Relaxed surfaces of HO12ScHf5 (P21/c)

Miller indices refer to the conventional cell with roughly a = 30.4 Å, b = 5.2 Å, c = 5.3 Å, beta = 89.9°. A slab's termination, or an adsorbate's site, needn't be the most stable one. Unless it was free, the lattice is the bulk crystal's, which may come from another functional.

A (31-1) slab (12 H, 60 Hf, 144 O and 12 Sc atoms), relaxed in r2SCAN with the first 128 atoms held:
228
Lattice="7.4056 0 0 -3.4352 32.3927 0 0 0 29.2475" pbc="T T F"
Hf 6.409 5.571 12.031
O 5.686 9.996 11.962
O 4.021 26.142 12.035
O 5.642 7.469 12.099
O 1.89 9.47 12.057
Hf 4.745 21.713 12.097
O 0.225 25.616 12.131
Hf 3.945 8.603 12.204
O -1.108 12.859 12.159
O 3.978 23.614 12.185
O -2.782 29.008 12.232
Hf 2.412 5.674 12.311
Hf 2.281 24.749 12.278
H 1.316 0.938 12.387
O 4.449 4.799 12.434
O 0.706 6.809 12.416
O -1.615 17.564 12.431
Hf 0.738 21.82 12.387
O 0.451 1.357 12.493
Hf -0.061 8.71 12.493
O 2.794 20.953 12.534
O -0.959 22.955 12.479
H 4.825 1.006 12.571
O 0.678 4.279 12.594
O -1.003 20.427 12.629
Hf -1.726 24.856 12.567
O 1.449 15.804 13.145
H 6.462 2.832 13.202
Hf 2.172 11.376 13.206
O 5.057 15.279 13.239
O -0.232 31.952 13.18
O 3.43 2.482 13.28
O 1.405 13.276 13.294
O 2.061 18.667 13.342
Hf 0.507 27.522 13.281
O 3.402 31.432 13.339
H 2.565 2.9 13.387
Hf -0.292 14.411 13.386
O -0.26 29.422 13.358
O 3.228 7.223 13.541
Hf 5.571 11.482 13.496
Hf -1.966 30.557 13.462
O 0.221 10.615 13.642
O 3.873 12.617 13.588
O 1.554 23.373 13.614
Hf 3.907 27.628 13.569
O 3.83 10.089 13.738
Hf 3.106 14.518 13.677
O -1.444 26.761 13.716
O 2.209 28.763 13.674
Hf 1.443 30.66 13.742
O 2.165 26.235 13.812
O 6.231 2.798 14.14
O 6.254 5.466 14.244
O 4.617 21.613 14.327
Sc 4.522 4.213 14.449
O 2.52 4.933 14.368
O -0.524 8.334 14.448
Hf 5.34 17.184 14.388
O 0.819 21.087 14.422
Sc 7.106 0.806 14.53
O 4.573 19.085 14.477
O -2.178 24.476 14.524
Hf 2.876 20.22 14.569
Sc 0.538 4.312 14.717
O -1.019 13.035 14.723
Hf 1.333 17.291 14.679
Sc 3.122 0.905 14.798
O 3.389 16.424 14.826
O -0.365 18.426 14.77
O -2.673 29.177 14.799
O 5.123 0.185 14.88
O -0.408 15.898 14.92
Hf -1.132 20.327 14.859
O -2.046 32.045 15.003
O 1.412 2.32 15.107
O 2.043 11.276 15.436
Hf 2.765 6.85 15.505
O 5.652 10.75 15.531
O 0.378 27.421 15.51
O 1.999 8.748 15.573
O 2.655 14.138 15.633
Hf 1.102 22.993 15.571
O 3.987 26.896 15.605
Hf 0.301 9.883 15.678
O 0.335 24.894 15.659
O 0.98 30.287 15.706
Hf 6.174 6.954 15.786
Hf -1.363 26.028 15.752
H 5.078 2.218 15.861
O 0.806 6.078 15.908
O 4.468 8.088 15.89
O 2.148 18.844 15.906
Hf 4.5 23.1 15.861
H 1.182 2.286 16.045
O 4.213 2.636 15.967
Hf 3.701 9.989 15.967
O -0.849 22.232 16.008
O 2.803 24.234 15.954
Hf 2.036 26.135 16.042
O 4.44 5.559 16.068
O 2.759 21.706 16.103
O 5.211 17.084 16.619
O 6.965 0.839 16.654
H 2.818 4.112 16.676
Hf 5.934 12.655 16.68
O 1.414 16.558 16.713
O 3.194 0.319 16.814
O -0.213 3.761 16.755
O 5.168 14.556 16.768
O -1.583 19.946 16.816
Hf 4.269 28.801 16.755
O 3.503 30.702 16.832
H 6.327 4.18 16.861
Hf 3.47 15.691 16.86
Hf 1.796 31.837 16.936
O -0.415 8.503 17.016
Hf 1.928 12.762 16.97
Hf 0.264 28.907 17.043
O 3.983 11.894 17.116
O 0.23 13.897 17.063
O -2.09 24.652 17.088
O -1.434 30.042 17.149
O 0.187 11.369 17.212
Hf -0.537 15.798 17.151
O 2.318 28.04 17.19
Hf -2.2 31.94 17.217
O -1.478 27.515 17.286
O -0.586 5.994 7.509
O 5.57 8.508 8.54
O 1.882 8.786 8.497
O 4.341 5.797 8.647
O 1.91 6.333 8.578
Hf 0.108 7.455 8.689
O 2.534 11.753 8.716
O 0.728 3.643 8.834
Hf 2.626 4.495 8.827
Hf 6.118 4.681 8.788
H 6.991 1.198 9.001
O 4.345 3.324 8.953
Hf 3.547 7.645 9.035
H 2.564 1.513 9.528
O 5.075 12.014 9.721
O 5.071 14.49 9.718
O 1.298 14.2 9.766
O 7.261 1.084 9.914
Hf 5.786 10.119 9.868
Hf 1.815 10.352 9.9
O 0.055 11.421 9.859
Hf 3.283 13.131 9.907
O -1.696 17.502 9.885
O -0.573 6.109 10.053
O 3.829 9.413 10.221
Hf -0.705 13.339 10.238
O 0.043 8.893 10.301
O 2.667 1.572 10.486
Sc 0.659 2.832 10.835
O 6.204 3.771 10.805
O 2.493 4.229 10.759
O 3.171 7.055 10.926
O 0.844 17.773 10.905
O 4.511 20.044 10.873
O 0.844 20.244 10.911
Hf 1.545 15.863 11.035
O 3.224 17.191 11.017
Sc 4.289 3.011 11.118
Hf 4.982 16.101 11.072
Hf -0.938 18.885 11.068
O 1.484 23.259 11.166
Sc -0.094 32.015 11.228
O 2.639 11.81 11.266
O -0.409 15.17 11.406
Hf 2.469 19.116 11.399
O -2 31.448 11.437
Sc 3.4 31.968 11.373
O 3.204 14.669 11.487
O 1.575 30.937 11.478
O 5.11 1.146 11.659
O 2.534 3.972 17.589
O 6.208 6.063 17.811
O 2.634 6.574 17.77
Hf 1.739 18.395 17.849
O 4.617 22.341 17.842
O 1.004 22.842 17.76
Sc 0.808 5.543 17.874
Sc 4.303 5.496 18.019
O 1.569 25.7 17.982
Sc 3.355 2.107 18.129
O 2.724 14.252 18.082
Hf 5.146 18.626 18.18
O 0.984 20.32 18.23
Hf -0.774 21.41 18.175
Hf 2.663 21.648 18.212
O 3.365 17.266 18.336
O 3.364 19.738 18.343
O 1.037 30.455 18.321
O 1.44 1.347 18.443
Sc 6.984 2.286 18.412
O -0.303 17.467 18.374
O 5.15 0.889 18.488
O 4.976 3.546 18.762
O 4.165 28.618 18.947
Hf -2.493 24.171 19.009
O 0.379 28.098 19.027
O -2.624 31.402 19.194
O 0.383 4.034 19.334
Hf 0.925 24.38 19.34
Hf 2.393 27.159 19.347
O -1.501 20.008 19.362
O 4.153 26.09 19.388
Hf -1.578 27.391 19.38
O -0.863 23.021 19.53
O 2.911 23.311 19.481
O -0.867 25.497 19.526
H 5.08 3.605 19.719
H 0.653 3.92 20.246
Hf 0.661 29.865 20.212
O 3.298 1.794 20.295
Hf 5.017 0.623 20.421
O 6.915 1.475 20.413
Hf 1.525 0.437 20.46
O 1.674 25.757 20.531
Hf 4.1 30.056 20.558
O -0.133 31.713 20.6
O -1.362 29.003 20.708
O 2.298 31.178 20.669
O 2.326 28.725 20.75
O -2.611 31.517 21.738

A (211) slab (12 H, 60 Hf, 144 O and 12 Sc atoms), relaxed in r2SCAN:
228
Lattice="7.4056 0 0 -0.0298 31.265 0 0 0 27.859" pbc="T T F"
H 6.397 30.144 7.537
O 0.633 0.867 7.885
O 3.098 3.723 8.041
O 4.469 1.146 8.053
Hf 6.364 1.973 8.415
Hf 2.443 1.967 8.518
O 0.031 5.933 8.506
O 6.274 29.985 8.477
O 2.499 8.845 8.605
O 3.861 6.317 8.671
Hf 5.773 7.043 9.019
H 4.646 28.391 8.983
O 0.686 2.967 9.143
O 5.67 3.712 9.143
Hf 1.813 7.096 9.084
O 6.819 11.02 9.069
O 3.254 11.419 9.243
O 1.893 13.932 9.165
Sc 4.514 30.856 9.451
O 0.065 8.114 9.636
Hf 5.166 12.135 9.578
Hf 1.201 12.182 9.644
O 6.224 16.102 9.617
O 3.999 28.798 9.572
Sc 0.481 30.881 9.645
O 2.517 0.086 9.711
Hf 3.836 4.488 9.744
O 1.298 19.012 9.708
O 5.047 8.772 9.78
O 2.66 16.499 9.794
O 6.27 0.867 10.012
Hf 4.571 17.216 10.127
Hf 7.38 4.507 10.218
O 6.865 13.208 10.186
Hf 0.612 17.262 10.193
O 5.655 21.191 10.167
O 3.183 2.567 10.315
O 1.913 5.292 10.316
Hf 3.222 9.582 10.312
O 4.445 13.865 10.342
O 2.083 21.585 10.334
O 0.71 24.143 10.299
O 5.674 5.854 10.562
Hf 4.002 22.294 10.676
Hf 6.76 9.596 10.789
O 6.279 18.276 10.755
Hf 0.053 22.391 10.766
O 5.133 26.288 10.796
O 2.49 7.712 10.905
O 1.293 10.398 10.888
Hf 2.619 14.665 10.867
O 3.862 18.957 10.864
O 7.202 29.314 10.949
O 1.454 26.728 10.972
O 5.075 10.955 11.131
Sc 3.444 27.405 11.115
H 2.664 29.768 11.125
Hf 6.16 14.685 11.345
O 3.298 24.048 11.345
Sc 6.88 27.221 11.316
H 6.349 29.599 11.312
O 0.692 15.487 11.445
Hf 2.033 19.754 11.4
O 5.702 23.329 11.377
O 1.875 12.805 11.469
O 4.463 31.189 11.507
O 0.807 0.438 11.642
O 6.887 3.111 11.673
O 4.48 16.047 11.689
Hf 2.762 1.237 11.833
Hf 5.58 19.774 11.88
O 2.588 29.221 11.921
O 1.302 17.888 12.016
O 0.109 20.573 12
Hf 1.518 24.874 12.001
O 3.849 4.949 12.05
Hf 6.191 1.243 12.163
O 0.226 5.46 12.244
O 6.333 8.13 12.213
O 3.883 21.111 12.232
Hf 2.196 6.272 12.357
Hf 4.964 24.888 12.422
O 5.159 28.275 12.455
O 3.242 10.033 12.612
O 0.807 22.956 12.581
O 6.939 25.636 12.597
Hf 5.564 6.254 12.682
O 4.469 2.117 12.773
O 2.011 2.831 12.841
O 7.024 10.514 12.815
O 5.744 13.215 12.77
O 3.261 26.156 12.763
H 1.339 27.678 12.793
Hf 1.589 11.356 12.915
Sc 0.887 30.121 13.04
Hf 4.961 11.34 13.242
O 2.642 15.12 13.167
H 5.014 27.685 13.207
O 3.879 7.194 13.275
O 5.132 18.308 13.328
O 0.561 27.995 13.282
Sc 4.259 30.055 13.287
O 6.425 15.604 13.373
O 6.275 30.728 13.379
Hf 0.322 3.729 13.528
O 1.418 7.838 13.468
Hf 0.99 16.449 13.463
O 2.617 0.015 13.569
O 2.054 20.186 13.718
O 3.276 12.286 13.82
Hf 4.362 16.435 13.796
Hf 3.692 3.683 13.859
O 5.667 4.519 13.939
O 5.828 20.681 13.92
O 4.472 23.363 13.883
O 7.022 1.837 13.976
O 0.814 12.914 14.039
Hf 0.397 21.517 14
O 2.035 5.014 14.141
Hf 7.133 8.765 14.063
Hf 3.767 21.471 14.331
O 1.473 25.185 14.29
Hf 3.099 8.751 14.396
O 2.672 17.362 14.391
O 6.363 6.891 14.531
O 5.07 9.596 14.486
O 5.191 25.737 14.48
Hf 6.534 13.86 14.617
O 0.211 18.006 14.584
Sc 7.206 26.41 14.572
O 3.498 28.47 14.577
O 1.447 10.079 14.692
H 6.451 28.78 14.652
Sc 3.172 26.344 14.819
Hf 2.501 13.844 14.944
O 4.471 14.685 15.044
O 2.079 22.369 15.018
O 5.751 11.985 15.088
O 7.026 23.083 15.086
H 2.721 28.787 15.066
O 0.798 30.309 15.096
O 0.847 15.167 15.247
Hf 5.931 18.946 15.177
O 3.282 2.244 15.278
O 4.526 30.829 15.262
Hf 6.531 0.312 15.437
O 6.306 28.19 15.404
Hf 1.893 18.928 15.502
O 0.207 4.089 15.627
O 5.162 17.069 15.646
O 3.864 19.74 15.615
Hf 5.304 23.957 15.696
O 2.788 7.312 15.843
O 0.24 20.251 15.809
Hf 2.571 0.325 15.858
O 3.981 4.627 15.859
O 1.472 27.244 15.938
Hf 5.915 5.426 15.979
Hf 1.327 23.963 16.026
O 7.015 9.153 16.17
O 4.608 22.089 16.186
O 3.282 24.762 16.217
O 3.398 9.713 16.414
O 2.214 12.394 16.39
O 7.002 25.276 16.352
O 0.791 1.152 16.514
O 5.793 1.871 16.482
Hf 2.056 5.446 16.459
Hf 5.335 10.514 16.514
H 5.116 26.866 16.547
Sc 4.585 29.244 16.543
O 6.419 14.245 16.728
H 1.396 26.697 16.734
Sc 0.615 29.06 16.744
O 4.263 27.151 16.91
O 2.605 29.736 16.887
O 0.227 6.243 16.995
Hf 1.471 10.535 16.992
O 2.796 14.802 16.971
O 1.599 17.487 16.954
Hf 4.037 2.809 17.093
O 5.216 6.924 17.104
Hf 4.735 15.604 17.07
O 6.332 30.177 17.063
Hf 0.088 2.906 17.183
O 5.821 19.346 17.296
O 2.006 3.615 17.525
O 7.05 11.335 17.517
Hf 0.867 15.617 17.547
O 2.177 19.908 17.543
O 0.907 22.633 17.544
O 3.379 1.057 17.56
Hf 4.115 20.693 17.641
O 5.84 4.009 17.692
Hf 3.478 7.938 17.666
Hf 6.924 7.984 17.732
O 4.63 11.992 17.673
O 5.225 24.333 17.847
O 1.429 8.701 18.065
O 6.448 16.428 18.079
Hf 0.254 20.712 18.115
O 1.572 25.113 18.148
O 2.791 6.188 18.151
O 5.271 9.097 18.242
Hf 2.888 13.018 18.215
O 4.024 17.086 18.223
Sc 3.579 25.584 18.214
Hf 6.329 13.065 18.281
O 0.061 27.667 18.287
Sc 6.951 25.609 18.407
O 0.835 13.781 18.616
O 2.196 11.268 18.694
O 5.825 21.488 18.716
O 3.403 22.233 18.716
O 4.676 14.18 18.79
Hf 2.276 18.104 18.775
Hf 5.722 18.157 18.84
H 6.819 28.074 18.876
O 0.228 18.883 19.188
O 1.59 16.355 19.254
Hf 1.646 23.233 19.341
O 4.059 19.267 19.353
Hf 5.131 23.227 19.444
O 5.191 26.48 19.382
O 0.991 21.477 19.818
O 7.026 24.053 19.806
O 3.457 24.332 19.974
H 5.068 26.321 20.322

A (111) slab (12 H, 60 Hf, 144 O and 12 Sc atoms), relaxed in r2SCAN:
228
Lattice="7.4056 0 0 3.7325 30.6109 0 0 0 24.8169" pbc="T T F"
H 0.118 0.297 6.719
H 3.089 0.672 7.514
O 6.744 5.078 7.519
O 6.139 10.162 7.522
O 5.535 15.255 7.527
O 4.933 20.351 7.532
O 10.886 30.575 7.539
O 4.3 2.169 7.648
O 4.347 25.478 7.562
O 3.697 7.249 7.732
O 3.077 12.348 7.734
O 2.475 17.446 7.735
O 9.304 22.54 7.74
O 8.738 27.676 7.745
O 0.751 2.557 7.752
O 7.526 7.68 7.853
O 6.913 12.77 7.865
O 6.313 17.865 7.87
O 5.727 22.958 7.868
O 5.129 28.092 7.967
Hf 2.636 3.327 8.115
Hf 2.034 8.411 8.114
Hf 8.826 13.506 8.122
Hf 8.226 18.604 8.128
Hf 7.645 23.69 8.126
Sc 7.08 28.712 8.129
O 2.705 0.103 8.206
Hf 6.111 3.376 8.17
Hf 5.481 8.461 8.18
Hf 4.866 13.557 8.186
Hf 4.268 18.653 8.19
Hf 3.696 23.775 8.204
Sc 10.49 28.653 8.167
O 1.935 5.14 8.62
O 6.945 25.505 8.618
O 4.359 4.382 8.727
O 3.731 9.521 8.656
O 1.308 10.217 8.664
O 3.121 14.621 8.654
O 8.107 15.315 8.673
O 2.527 19.707 8.679
O 7.516 20.419 8.661
O 9.351 24.79 8.713
Hf 7.51 5.98 9.143
Hf 6.885 11.061 9.137
Hf 6.279 16.156 9.14
Hf 5.686 21.254 9.142
Sc 0.713 1.033 9.196
Hf 5.145 26.365 9.188
O 8.861 29.765 9.243
H 4.938 29.152 9.479
Sc 4.285 1.057 9.597
O 6.214 1.753 9.615
Hf 3.63 6.03 9.607
O 5.567 6.827 9.617
Hf 3.01 11.126 9.61
O 4.949 11.929 9.624
Hf 2.406 16.223 9.615
O 4.344 17.026 9.629
Hf 9.223 21.325 9.613
O 3.754 22.125 9.639
Hf 8.626 26.42 9.625
O 10.571 27.23 9.653
O 2.497 2.286 9.757
O 1.92 7.409 9.788
O 8.723 12.51 9.798
O 8.121 17.608 9.805
O 7.526 22.7 9.81
O 6.928 27.72 9.815
O 6.863 4.17 9.907
O 6.178 9.27 9.928
O 5.563 14.369 9.935
O 4.98 19.461 9.938
O 4.433 24.549 9.956
O 4.27 29.65 9.989
H 8.711 29.331 10.093
H 6.491 0.032 11.228
O 3.125 4.754 11.181
O 2.557 9.831 11.186
O 1.96 14.927 11.192
O 8.755 20.028 11.199
O 8.133 25.123 11.212
O 7.132 30.291 11.163
H 2.518 0.014 11.378
O 0.715 1.556 11.382
O 7.504 6.656 11.366
O 6.896 11.746 11.375
O 6.293 16.842 11.379
O 5.698 21.932 11.386
O 5.109 26.989 11.414
O 4.464 2.098 11.464
Hf 6.441 2.923 11.52
O 3.868 7.164 11.505
Hf 5.842 7.998 11.526
O 3.264 12.255 11.521
Hf 5.238 13.093 11.528
O 2.662 17.352 11.527
Hf 4.636 18.19 11.529
O 9.469 22.446 11.531
Hf 4.037 23.284 11.534
O 8.855 27.542 11.534
Sc 3.459 28.236 11.533
Hf 2.414 2.924 11.842
Sc 6.829 28.202 11.832
Hf 1.804 8.014 11.854
Hf 8.606 13.108 11.858
Hf 8.004 18.208 11.862
Hf 7.41 23.294 11.866
O 9.973 30.183 12.042
O 0.721 3.902 12.38
O 5.658 4.613 12.385
O 7.523 8.998 12.365
O 5.06 9.675 12.441
O 6.92 14.097 12.36
O 6.316 19.188 12.376
O 5.718 24.249 12.432
O 3.25 24.961 12.437
O 4.456 14.765 12.456
O 3.853 19.864 12.452
O 5.136 29.29 12.775
Sc 4.547 0.66 12.984
Hf 3.966 5.568 12.951
Hf 3.372 10.655 12.955
Hf 2.77 15.754 12.959
Hf 9.572 20.848 12.963
Hf 8.962 25.939 12.975
Sc 0.511 0.626 13.284
O 2.521 1.32 13.283
Hf 7.339 5.579 13.283
O 1.907 6.416 13.286
Hf 6.74 10.672 13.288
O 8.714 11.51 13.29
Hf 6.138 15.769 13.289
O 8.112 16.607 13.296
Hf 5.534 20.864 13.291
O 7.508 21.699 13.312
Hf 4.935 25.939 13.297
O 6.267 1.873 13.403
O 5.677 6.93 13.43
O 5.083 12.02 13.438
O 4.48 17.116 13.442
O 6.912 26.764 13.353
O 10.661 27.307 13.435
H 8.858 28.848 13.439
O 3.872 22.206 13.451
O 3.243 3.739 13.605
O 2.621 8.834 13.618
O 2.01 13.936 13.625
O 8.818 19.031 13.631
O 8.251 24.108 13.636
H 4.885 28.83 13.588
O 7.977 29.182 13.654
H 6.398 30.142 14.724
O 10.838 29.823 14.828
O 6.943 4.313 14.861
O 6.396 9.401 14.879
O 5.813 14.493 14.882
O 5.198 19.592 14.889
O 4.513 24.692 14.91
O 4.448 1.142 15.002
O 3.85 6.162 15.007
O 3.255 11.254 15.012
O 2.653 16.353 15.019
O 9.456 21.453 15.028
O 8.879 26.576 15.06
O 0.805 1.632 15.164
Hf 2.75 2.442 15.192
O 7.622 6.737 15.178
Hf 2.153 7.537 15.204
O 7.032 11.836 15.188
Hf 1.565 12.639 15.202
O 6.427 16.933 15.193
Hf 8.366 17.736 15.207
O 5.809 22.035 15.199
Hf 7.746 22.832 15.21
O 5.162 27.109 15.201
Sc 7.091 27.805 15.22
H 10.171 30.321 15.337
Hf 6.231 2.497 15.629
Sc 10.663 27.829 15.621
O 6.248 29.708 15.574
Hf 5.69 7.608 15.675
Hf 5.097 12.706 15.677
Hf 4.491 17.801 15.68
Hf 3.866 22.882 15.674
O 2.025 4.073 16.104
O 1.443 9.155 16.137
O 3.269 13.548 16.144
O 7.017 24.48 16.09
O 4.431 3.357 16.199
O 3.86 8.444 16.155
O 8.255 14.241 16.162
O 2.662 18.645 16.153
O 7.645 19.341 16.161
O 9.441 23.722 16.197
Hf 7.68 5.088 16.613
Hf 7.108 10.209 16.627
Hf 6.51 15.305 16.631
Hf 5.895 20.401 16.637
Hf 5.265 25.486 16.647
O 8.671 28.759 16.611
Sc 0.885 0.21 16.65
Sc 4.296 0.15 16.688
Hf 3.731 5.172 16.691
Hf 3.149 10.258 16.689
Hf 2.55 15.356 16.695
Hf 9.341 20.452 16.703
Hf 8.74 25.535 16.702
O 6.247 0.77 16.85
O 5.649 5.905 16.948
O 5.063 10.998 16.947
O 4.463 16.092 16.952
O 3.85 21.182 16.964
O 2.638 1.186 17.072
O 2.072 6.322 17.077
O 1.495 11.416 17.082
O 8.298 16.514 17.083
O 7.679 21.614 17.085
O 3.22 26.305 17.065
O 7.076 26.693 17.169
O 7.029 3.384 17.255
O 6.443 8.511 17.285
O 5.841 13.607 17.29
O 5.237 18.7 17.295
O 4.632 23.784 17.298
H 8.287 28.19 17.303
O 4.223 28.898 17.278
H 3.852 28.565 18.098

A (301) slab (12 H, 60 Hf, 144 O and 12 Sc atoms), relaxed in r2SCAN:
228
Lattice="5.1943 0 0 0 34.2166 0 0 0 29.4027" pbc="T T F"
O 3.492 14.088 7.292
O 3.372 31.099 7.295
O 1.215 11.297 7.818
O 1.1 28.281 7.798
H 5.12 3.637 8.002
Hf 4.704 15.476 8.059
O 4.24 20.179 8.084
Hf 4.602 32.484 8.056
O 3.642 0.059 8.329
O 4.291 3.244 8.297
O 3.735 17.232 8.331
Hf 2.366 12.788 8.377
Hf 2.249 29.773 8.357
H 2.348 2.244 8.458
O 1.055 16.982 8.634
O 0.8 31.106 8.64
O 0.985 33.892 8.628
O 0.935 14.141 8.664
O 3.796 9.243 8.809
Hf 2.955 21.505 8.841
O 3.679 26.219 8.798
O 1.698 2.797 8.917
Sc 2.841 4.701 8.895
Sc 5.102 1.349 9.104
O 4.049 6.252 9.065
Hf 5.17 18.717 9.076
O 4.014 23.259 9.063
O 1.533 6.163 9.251
Hf 0.032 10.536 9.293
Hf 5.107 27.513 9.269
O 1.601 20.055 9.377
O 1.495 23.037 9.369
O 3.854 29.284 9.638
O 3.966 12.284 9.65
Hf 2.799 7.81 9.768
O 3.997 15.15 9.843
Hf 2.678 24.77 9.76
O 3.917 32.183 9.847
O 1.197 9.106 10.119
Hf 2.591 16.779 10.059
O 1.093 26.098 10.089
Hf 2.498 33.804 10.064
O 1.448 12.146 10.269
O 1.343 29.14 10.252
O 3.703 1.351 10.615
Sc 0.09 5.988 10.646
O 3.828 18.489 10.603
O 3.646 21.281 10.648
Hf 0.232 13.789 10.69
Hf 0.138 30.792 10.665
Hf 5.169 22.846 10.792
O 1.052 0.958 10.921
O 3.229 4.43 10.905
O 1.531 15.265 11.017
O 1.178 18.136 11.007
O 1.453 32.263 10.993
H 4.954 3.621 11.27
O 4.47 10.456 11.343
O 3.97 24.594 11.318
O 4.372 27.457 11.321
O 0.633 4.019 11.4
H 2.699 5.068 11.402
O 4.049 7.585 11.355
Sc 2.252 2.556 11.477
Hf 2.322 19.858 11.462
Hf 2.953 11.767 11.691
O 0.962 21.299 11.744
O 1.413 24.188 11.744
Hf 2.858 28.776 11.661
O 1.487 7.129 11.755
O 3.938 13.596 12.133
O 3.467 16.541 12.124
O 3.842 30.607 12.112
O 3.365 33.583 12.116
Hf 0.376 8.925 12.18
Hf 0.286 25.945 12.171
Hf 4.82 0.722 12.491
O 1.833 10.302 12.524
Hf 4.91 17.881 12.534
O 1.74 27.31 12.507
O 1.295 13.261 12.574
O 1.202 30.272 12.55
O 4.334 22.66 12.895
O 3.774 2.564 12.97
Hf 2.38 15.044 12.99
O 3.832 19.697 12.961
Hf 2.282 32.068 12.959
O 1.243 2.132 13.293
O 4.557 5.727 13.269
H 0.211 6.193 13.26
Sc 2.907 7.101 13.264
O 1.305 19.345 13.345
Hf 2.861 23.969 13.272
O 0.801 33.444 13.308
O 0.909 16.422 13.352
H 2.706 4.578 13.645
O 4.073 8.769 13.733
O 3.61 11.668 13.719
O 3.971 25.762 13.695
O 3.528 28.667 13.689
Sc 0.113 3.8 13.84
O 1.951 5.15 13.831
Hf 0.199 21.147 13.753
O 1.388 8.371 14.082
Hf 5.045 13.049 14.095
O 1.705 22.479 14.103
O 1.284 25.397 14.106
Hf 4.944 30.066 14.051
O 4.171 0.577 14.511
O 3.902 14.817 14.5
O 4.254 17.76 14.54
Hf 2.403 27.171 14.532
O 3.807 31.843 14.469
Hf 2.497 10.165 14.555
Hf 2.697 1.953 14.848
O 1.024 11.541 14.892
O 1.387 14.492 14.933
Hf 2.791 19.163 14.87
O 0.941 28.575 14.863
O 1.293 31.517 14.903
O 3.806 3.747 15.32
O 3.91 20.937 15.296
O 3.49 23.855 15.299
Hf 0.149 33.286 15.308
Hf 0.251 16.269 15.352
O 3.244 6.967 15.571
Sc 5.081 8.318 15.562
Hf 4.996 25.187 15.65
O 1.584 0.45 15.683
O 1.121 3.348 15.669
O 1.667 17.667 15.714
O 1.224 20.572 15.708
H 2.489 7.54 15.757
Sc 2.287 5.017 16.139
H 4.983 5.925 16.143
O 0.637 6.391 16.133
O 3.951 9.986 16.109
O 4.393 12.89 16.095
Hf 2.334 22.365 16.131
O 3.89 26.989 16.057
O 4.285 29.912 16.05
O 1.42 9.554 16.433
Hf 2.913 14.266 16.444
O 1.362 26.638 16.442
Hf 2.814 31.29 16.413
O 0.861 23.674 16.508
O 3.9 33.074 16.828
O 3.361 1.816 16.879
Hf 0.374 11.396 16.911
O 3.992 16.062 16.853
O 3.454 19.024 16.895
Hf 0.285 28.453 16.869
Hf 4.818 3.193 17.223
Hf 4.908 20.39 17.232
O 1.83 12.751 17.286
O 1.352 15.728 17.29
O 1.727 29.794 17.279
O 1.256 32.738 17.27
O 3.707 4.988 17.648
Hf 2.241 0.351 17.711
Hf 2.336 17.559 17.741
O 3.782 22.147 17.659
O 4.232 25.035 17.659
Sc 2.942 9.562 17.926
Hf 2.872 26.476 17.941
O 1.146 4.533 18.048
H 2.495 7.05 18.001
O 4.561 8.099 18.002
O 0.725 1.662 18.06
H 0.24 8.497 18.133
O 0.823 18.877 18.081
O 1.224 21.74 18.084
O 3.741 14.072 18.41
O 4.016 28.198 18.395
O 3.663 31.07 18.386
O 1.966 7.688 18.498
O 4.142 11.16 18.482
Hf 0.025 23.488 18.611
Hf 5.056 15.543 18.738
Hf 4.963 32.546 18.713
Sc 5.105 6.13 18.757
O 1.492 10.767 18.788
O 1.548 25.054 18.754
O 1.366 27.845 18.8
O 3.747 34.188 19.133
O 3.851 17.194 19.151
O 3.998 3.012 19.284
Hf 2.696 12.531 19.339
O 4.101 20.236 19.313
Hf 2.604 29.555 19.344
Hf 2.395 4.308 19.634
O 1.277 14.151 19.555
Hf 2.516 21.564 19.643
O 1.198 31.184 19.56
O 1.34 17.051 19.765
O 1.228 34.05 19.752
O 3.699 23.297 20.034
O 3.593 26.279 20.025
Hf 5.162 1.582 20.109
Hf 0.087 18.822 20.134
O 3.661 5.955 20.151
O 1.145 5.866 20.338
Sc 0.092 10.769 20.299
O 1.18 23.075 20.34
Hf 0.024 27.617 20.327
Sc 2.353 7.417 20.507
O 3.497 9.321 20.486
O 1.398 2.875 20.594
O 1.515 20.115 20.604
Hf 2.239 24.829 20.562
O 4.26 32.193 20.739
O 4.21 12.442 20.774
O 4.394 15.228 20.762
O 4.14 29.353 20.768
H 2.846 9.873 20.945
Hf 2.945 16.561 21.045
Hf 2.829 33.546 21.026
O 0.903 8.873 21.106
O 1.552 12.059 21.074
O 1.459 29.102 21.071
Hf 0.592 13.85 21.346
O 0.954 26.155 21.319
Hf 0.49 30.858 21.344
H 0.074 8.48 21.401
O 3.98 0.82 21.585
O 4.094 18.053 21.605
O 1.822 15.235 22.107
O 1.702 32.246 22.111
